Relaxed structures: GaAs0.75P0.25/Al0.1875Ga0.8125As on GaAs(001)

Each layer is strained to the substrate's lattice, and an alloy is one quasirandom cell.

A superlattice of the two layers (Al4As42Ga44P6), relaxed in r2SCAN:
96
Lattice="7.9917 0 0 0 7.9917 0 0 0 33.6037" pbc="T T T"
Ga 3.994 0 0.668
Ga 4.039 3.996 0.705
Ga 7.949 4.008 0.726
Ga 0.002 7.981 0.689
As 2.008 4.004 2.093
P 5.983 4.005 2.073
As 2.008 7.983 2.096
As 5.984 7.984 2.074
Ga 5.989 2.044 3.419
Ga 2.002 2 3.49
Ga 5.947 5.95 3.454
Ga 2.048 5.99 3.524
As 4.021 2.005 4.863
As 7.966 2.006 4.855
P 4.023 5.986 4.861
As 7.968 5.986 4.85
Ga 4.046 4.041 6.234
Ga 4.052 7.946 6.225
Ga 7.941 4 6.265
Ga 7.934 7.988 6.251
As 2.004 4.004 7.604
P 5.987 4.003 7.609
As 2.002 7.983 7.603
P 5.988 7.984 7.606
Ga 5.988 1.997 8.923
Ga 5.994 5.995 8.931
Ga 2.003 2.004 9.002
Ga 1.996 5.987 9.017
As 4.021 2.004 10.376
As 7.967 2.006 10.381
As 4.022 5.988 10.379
As 7.965 5.987 10.382
Ga 4.011 0.001 11.77
Ga 4.053 3.995 11.797
Ga 7.935 4.004 11.815
Ga 7.978 7.986 11.78
As 2.008 4.004 13.159
P 5.984 4.004 13.185
As 2.006 7.984 13.168
As 5.987 7.985 13.195
Ga 5.991 2.048 14.535
Ga 2 2.004 14.555
Ga 5.946 5.945 14.573
Ga 2.047 5.988 14.592
As 7.988 5.986 15.948
As 4 2.007 15.955
As 7.986 2.005 15.954
P 4.001 5.984 15.952
Ga 3.994 4.042 17.329
Ga 4.005 7.946 17.315
Al 7.982 7.987 17.349
Ga 0.002 4.001 17.364
As 2.006 7.981 18.735
As 2.008 4.006 18.758
As 5.984 4.006 18.757
As 5.986 7.98 18.754
Ga 2.011 1.994 20.151
Ga 5.981 1.997 20.156
Ga 2.001 5.998 20.173
Ga 5.991 5.993 20.179
As 0.001 1.996 21.562
As 3.994 1.997 21.583
As 0.002 5.995 21.586
As 3.994 5.995 21.59
Al 0 0.005 22.986
Ga 3.996 0.001 23
Al 0.001 3.991 22.983
Ga 3.995 3.994 22.998
As 1.994 0.002 24.405
As 5.998 0.002 24.405
As 1.995 3.994 24.403
As 5.997 3.994 24.404
Ga 2.001 1.999 25.821
Ga 5.991 1.998 25.823
Ga 2.001 5.992 25.819
Ga 5.991 5.993 25.82
As 0.002 1.995 27.234
As 3.995 1.996 27.237
As 0.002 5.997 27.234
As 3.995 5.995 27.237
Al 0.005 0 28.649
Ga 0 3.995 28.641
Ga 3.996 3.994 28.647
Ga 3.992 0.001 28.656
As 1.994 0.002 30.077
As 5.999 0.002 30.057
As 1.996 3.994 30.056
As 5.996 3.994 30.056
Ga 1.994 2.009 31.488
Ga 5.998 1.998 31.473
Ga 1.999 5.982 31.479
Ga 5.994 5.994 31.465
As 4.003 2.008 32.883
As 7.986 2.008 32.906
As 4.002 5.983 32.88
As 7.986 5.985 32.885
